Relaxed surfaces of Sc6SiS5 (C2/m)

Miller indices refer to the conventional cell with roughly a = 6.4 Å, b = 11.2 Å, c = 6.5 Å, beta = 109.3°. A slab's termination, or an adsorbate's site, needn't be the most stable one. Unless it was free, the lattice is the bulk crystal's, which may come from another functional.

A (131) slab (20 S, 24 Sc and 4 Si atoms), relaxed in r2SCAN:
48
Lattice="8.3218 0 0 3.3322 9.9816 0 0 0 22.8738" pbc="T T F"
Si 6.657 3.327 7.238
S 3.308 1.636 7.416
S 1.687 4.99 7.415
S 5.006 6.678 7.424
S 8.303 8.32 7.388
S 3.356 9.964 7.415
Sc 5.845 0.867 7.663
Sc 9.116 2.51 7.654
Sc 4.198 4.139 7.668
Sc 7.486 5.776 7.685
Sc 2.5 7.481 7.667
Sc 5.826 9.15 7.718
S 5.828 0.835 10.145
Sc 3.336 1.658 10.116
S 0.834 2.496 10.135
Sc 6.655 3.328 10.054
S 4.165 4.151 10.149
Sc 1.675 5.012 10.14
Sc 4.976 6.659 10.135
Sc 8.341 8.305 10.136
Sc 3.329 9.956 10.135
S 7.477 5.816 10.189
Si 10.819 7.483 10.164
S 5.846 9.146 10.165
Sc 5.811 0.836 12.738
Si 3.333 1.659 12.71
Sc 0.854 2.483 12.739
S 6.675 3.325 12.685
Sc 4.155 4.129 12.734
S 9.987 4.991 12.724
S 4.996 6.646 12.739
S 8.324 8.307 12.729
Sc 5.834 9.167 12.739
S 11.638 9.977 12.708
Sc 7.497 5.814 12.82
Sc 10.816 7.484 12.757
Sc 3.331 1.661 15.206
Sc 6.666 3.365 15.189
Sc 9.954 5.002 15.206
Sc 5.036 6.632 15.22
Sc 8.307 8.275 15.211
Sc 3.337 9.973 15.156
S 0.824 2.463 15.45
S 5.849 0.822 15.486
S 4.143 4.151 15.458
S 2.522 7.505 15.458
S 5.807 9.159 15.459
Si 7.495 5.815 15.635

A (10-1) slab (20 S, 24 Sc and 4 Si atoms), relaxed in r2SCAN:
48
Lattice="7.4409 0 0 0 11.165 0 0 0 22.8783" pbc="T T F"
Si 5.587 5.582 7.242
S 5.56 1.834 7.421
S 1.877 1.856 7.384
S 1.856 5.582 7.448
S 1.877 9.309 7.384
S 5.56 9.331 7.421
Sc 7.436 0 7.671
Sc 7.415 3.745 7.671
Sc 3.746 3.759 7.661
Sc 3.746 7.406 7.661
Sc 7.415 7.42 7.671
Sc 3.721 0 7.753
Sc 1.85 1.832 10.14
Sc 5.59 1.831 10.137
S 3.72 3.71 10.139
S 7.439 3.722 10.149
Sc 1.851 5.582 10.125
Sc 5.588 5.582 10.073
S 7.439 7.443 10.149
S 3.72 7.455 10.139
Sc 1.85 9.333 10.14
Sc 5.59 9.334 10.137
Si 0.001 0 10.167
S 3.719 0 10.22
S 1.86 1.861 12.73
S 5.579 1.873 12.739
Sc 0.008 3.75 12.738
Sc 3.709 3.751 12.742
Si 1.857 5.582 12.712
S 5.58 5.582 12.658
Sc 0.008 7.415 12.738
Sc 3.709 7.414 12.742
S 1.86 9.304 12.73
S 5.579 9.292 12.739
Sc 0.008 0 12.754
Sc 3.711 0 12.805
Sc 5.578 5.582 15.125
Sc 1.884 1.838 15.208
Sc 5.553 1.824 15.217
Sc 1.863 5.582 15.208
Sc 1.884 9.327 15.208
Sc 5.553 9.341 15.217
S 0.002 0 15.43
S 3.739 3.748 15.457
S 7.422 3.726 15.494
S 3.739 7.417 15.457
S 7.422 7.439 15.494
Si 3.712 0 15.637
